Relaxed surfaces of Cs4VS4 (P42/nmc)

Miller indices refer to the conventional cell with roughly a = 9.6 Å, c = 7.4 Å. A slab's termination, or an adsorbate's site, needn't be the most stable one. Unless it was free, the lattice is the bulk crystal's, which may come from another functional.

A (110) slab (16 Cs, 16 S and 4 V atoms, net moment 4 μB), relaxed in r2SCAN+rVV10:
36
Lattice="7.1943 0 0 0 13.398 0 0 0 26.859" pbc="T T F"
Cs 0.685 1.296 8.226
Cs 2.912 5.403 8.226
Cs 6.51 7.995 8.226
Cs 4.282 12.102 8.226
S 4.072 2.128 8.743
S 6.719 4.571 8.743
S 3.122 8.827 8.743
S 0.475 11.27 8.743
V 5.396 3.35 10.04
V 1.799 10.049 10.04
S 6.53 1.945 11.363
S 4.262 4.754 11.363
S 0.664 8.644 11.363
S 2.933 11.453 11.363
Cs 2.821 1.522 11.987
Cs 0.777 5.177 11.987
Cs 4.374 8.221 11.987
Cs 6.418 11.876 11.987
Cs 6.418 1.522 14.872
Cs 4.374 5.177 14.872
Cs 0.777 8.221 14.872
Cs 2.821 11.876 14.872
S 2.933 1.945 15.496
S 0.664 4.754 15.496
S 4.262 8.644 15.496
S 6.53 11.453 15.496
V 1.799 3.35 16.819
V 5.396 10.049 16.819
S 0.475 2.128 18.116
S 3.122 4.571 18.116
S 6.719 8.827 18.116
S 4.072 11.27 18.116
Cs 4.282 1.296 18.633
Cs 6.51 5.403 18.633
Cs 2.912 7.995 18.633
Cs 0.685 12.102 18.633

A (210) slab (24 Cs, 24 S and 6 V atoms, net moment 6 μB), relaxed in r2SCAN+rVV10 with the first 30 atoms held:
54
Lattice="7.1943 0 0 0 21.1841 0 0 0 31.7535" pbc="T T F"
Cs 6.431 10.456 12.427
V 5.396 5.296 12.699
Cs 6.431 0.136 12.971
S 3.005 10.814 13.143
S 6.602 3.622 13.536
Cs 4.36 14.042 13.622
Cs 2.834 2.905 13.894
S 0.592 13.325 13.98
S 4.19 6.133 14.373
Cs 0.763 16.811 14.545
V 1.799 11.651 14.818
Cs 0.763 6.491 15.09
S 4.19 17.169 15.262
S 0.592 9.977 15.655
Cs 2.834 20.397 15.741
Cs 4.36 9.261 16.013
S 6.602 19.681 16.099
S 3.005 12.488 16.492
Cs 6.431 1.982 16.664
V 5.396 18.007 16.936
Cs 6.431 12.847 17.208
S 3.005 2.341 17.38
S 6.602 16.332 17.773
Cs 4.36 5.568 17.859
Cs 2.834 15.616 18.131
S 0.592 4.852 18.217
S 4.19 18.844 18.61
Cs 0.763 8.338 18.782
V 1.799 3.178 19.054
Cs 0.763 19.202 19.327
Cs 6.632 18.936 8.168
S 3.147 19.376 8.984
Cs 4.292 1.476 9.458
S 0.544 0.608 9.711
Cs 0.684 4.017 10.307
V 1.82 20.172 10.568
S 4.129 4.531 11.037
S 0.602 18.471 11.356
Cs 2.891 7.766 11.56
S 6.64 6.943 11.857
Cs 4.336 17.873 11.869
S 2.98 21.038 12.277
S 4.214 8.62 19.477
S 0.555 1.53 19.897
Cs 2.859 11.785 19.884
Cs 4.304 0.708 20.193
S 6.593 11.186 20.398
S 3.065 3.943 20.716
V 5.374 9.486 21.186
Cs 6.51 4.456 21.446
S 6.651 7.865 22.042
Cs 2.903 6.998 22.296
S 4.047 10.282 22.77
Cs 0.562 10.722 23.585

A (100) slab (16 Cs, 16 S and 4 V atoms, net moment 4 μB), relaxed in r2SCAN+rVV10:
36
Lattice="7.1943 0 0 0 9.4738 0 0 0 35.9365" pbc="T T F"
Cs 6.701 2.368 8.138
S 3.216 2.368 9.087
S 0.642 0.515 10.784
S 0.642 4.222 10.784
V 1.879 2.368 10.854
Cs 4.385 4.999 11.01
Cs 4.385 9.212 11.01
S 3.005 2.368 12.797
Cs 0.75 7.105 12.786
Cs 6.517 2.368 13.516
S 4.158 7.105 13.744
Cs 2.837 0.293 15.625
Cs 2.837 4.444 15.625
S 6.617 5.232 15.561
V 5.42 7.105 15.583
S 6.617 8.979 15.561
S 4.236 7.105 17.471
Cs 6.417 2.368 17.671
Cs 0.778 7.105 18.265
S 2.958 2.368 18.465
Cs 4.357 5.03 20.311
Cs 4.357 9.181 20.311
S 0.577 0.495 20.375
V 1.774 2.368 20.353
S 0.577 4.242 20.375
S 3.037 2.368 22.192
Cs 0.677 7.105 22.42
S 4.189 7.105 23.14
Cs 6.444 2.368 23.151
Cs 2.809 0.262 24.927
Cs 2.809 4.475 24.927
V 5.316 7.105 25.083
S 6.552 5.252 25.152
S 6.552 8.959 25.152
S 3.978 7.105 26.849
Cs 0.493 7.105 27.798

A (221) slab (32 Cs, 32 S and 8 V atoms, net moment 8 μB), relaxed in r2SCAN+rVV10 with the first 46 atoms held:
72
Lattice="13.398 0 0 6.699 15.8716 0 0 0 32.597" pbc="T T F"
V 3.35 5.759 12.503
S 8.725 3.032 12.694
Cs 14.858 10.756 12.745
Cs 5.24 2.639 13.135
S 2.026 4.107 13.194
S 11.372 10.672 13.33
Cs 8.158 12.14 13.389
Cs 11.939 4.022 13.779
S 18.071 11.746 13.83
V 10.049 9.02 14.021
S 4.673 6.293 14.212
Cs 11.939 14.017 14.263
Cs 8.158 5.9 14.653
S 11.372 7.368 14.712
S 15.424 13.933 14.849
Cs 18.638 15.401 14.907
Cs 14.858 7.283 15.297
S 8.725 15.007 15.349
V 16.748 12.281 15.539
S 8.725 9.554 15.73
Cs 8.158 1.407 15.781
Cs 5.24 9.161 16.172
S 15.424 10.629 16.23
S 4.673 1.322 16.367
Cs 1.459 2.79 16.425
Cs 11.939 10.544 16.816
S 11.372 2.396 16.867
V 10.049 15.542 17.058
S 18.071 12.816 17.248
Cs 5.24 4.668 17.3
Cs 8.158 12.422 17.69
S 11.372 13.89 17.748
S 8.725 4.583 17.885
Cs 11.939 6.051 17.944
Cs 14.858 13.805 18.334
S 15.424 5.657 18.385
V 10.049 2.931 18.576
S 2.026 0.205 18.767
Cs 8.158 7.929 18.818
Cs 18.638 15.683 19.208
S 8.725 1.279 19.267
S 4.673 7.844 19.403
Cs 14.858 9.312 19.462
Cs 5.24 1.195 19.852
S 11.372 8.918 19.903
V 3.35 6.192 20.094
Cs 11.447 1.742 7.871
S 8.836 1.22 9.652
S 10.993 4.24 10.076
Cs 14.427 3.593 10.213
Cs 7.794 5.434 10.402
S 4.423 5.086 10.72
V 10.083 2.403 11.034
Cs 12.038 7.48 11.279
S 11.878 1.181 11.561
Cs 16.496 14.451 11.641
S 15.504 7.525 11.898
Cs 5.368 8.778 11.901
S 8.768 8.428 12.302
S 11.329 3.523 20.295
Cs 14.729 3.173 20.696
S 4.593 4.426 20.699
S 8.219 10.77 21.036
Cs 10.3 13.372 20.956
Cs 8.059 4.471 21.318
V 10.015 9.548 21.563
S 15.674 6.865 21.877
Cs 12.303 6.517 22.195
Cs 5.67 8.357 22.384
S 9.104 7.711 22.521
S 11.261 10.731 22.945
Cs 8.65 10.209 24.726

A (110) slab (24 Cs, 24 S and 6 V atoms, net moment 6 μB), relaxed in r2SCAN+rVV10 with the first 18 atoms held:
54
Lattice="7.1943 0 0 0 13.398 0 0 0 33.5581" pbc="T T F"
Cs 6.431 1.459 14.889
Cs 4.36 5.24 14.889
Cs 0.763 8.158 14.889
Cs 2.834 11.939 14.889
S 3.005 2.026 15.455
S 0.592 4.673 15.455
S 4.19 8.725 15.455
S 6.602 11.372 15.455
V 1.799 3.35 16.779
V 5.396 10.049 16.779
S 0.592 2.026 18.103
S 3.005 4.673 18.103
S 6.602 8.725 18.103
S 4.19 11.372 18.103
Cs 4.36 1.459 18.669
Cs 6.431 5.24 18.669
Cs 2.834 8.158 18.669
Cs 0.763 11.939 18.669
Cs 0.685 1.296 8.226
Cs 2.912 5.403 8.226
Cs 6.51 7.995 8.226
Cs 4.282 12.102 8.226
S 4.072 2.128 8.743
S 6.719 4.571 8.743
S 3.122 8.827 8.743
S 0.475 11.27 8.743
V 5.396 3.35 10.04
V 1.799 10.049 10.04
S 6.53 1.945 11.363
S 4.262 4.754 11.363
S 0.664 8.644 11.363
S 2.933 11.453 11.363
Cs 2.821 1.522 11.987
Cs 0.777 5.177 11.987
Cs 4.374 8.221 11.987
Cs 6.418 11.876 11.987
Cs 0.777 1.522 21.571
Cs 2.821 5.177 21.571
Cs 6.418 8.221 21.571
Cs 4.374 11.876 21.571
S 4.262 1.945 22.195
S 6.53 4.754 22.195
S 2.933 8.644 22.195
S 0.664 11.453 22.195
V 5.396 3.35 23.518
V 1.799 10.049 23.518
S 6.719 2.128 24.815
S 4.072 4.571 24.815
S 0.475 8.827 24.815
S 3.122 11.27 24.815
Cs 2.912 1.296 25.332
Cs 0.685 5.403 25.332
Cs 4.282 7.995 25.332
Cs 6.51 12.102 25.332
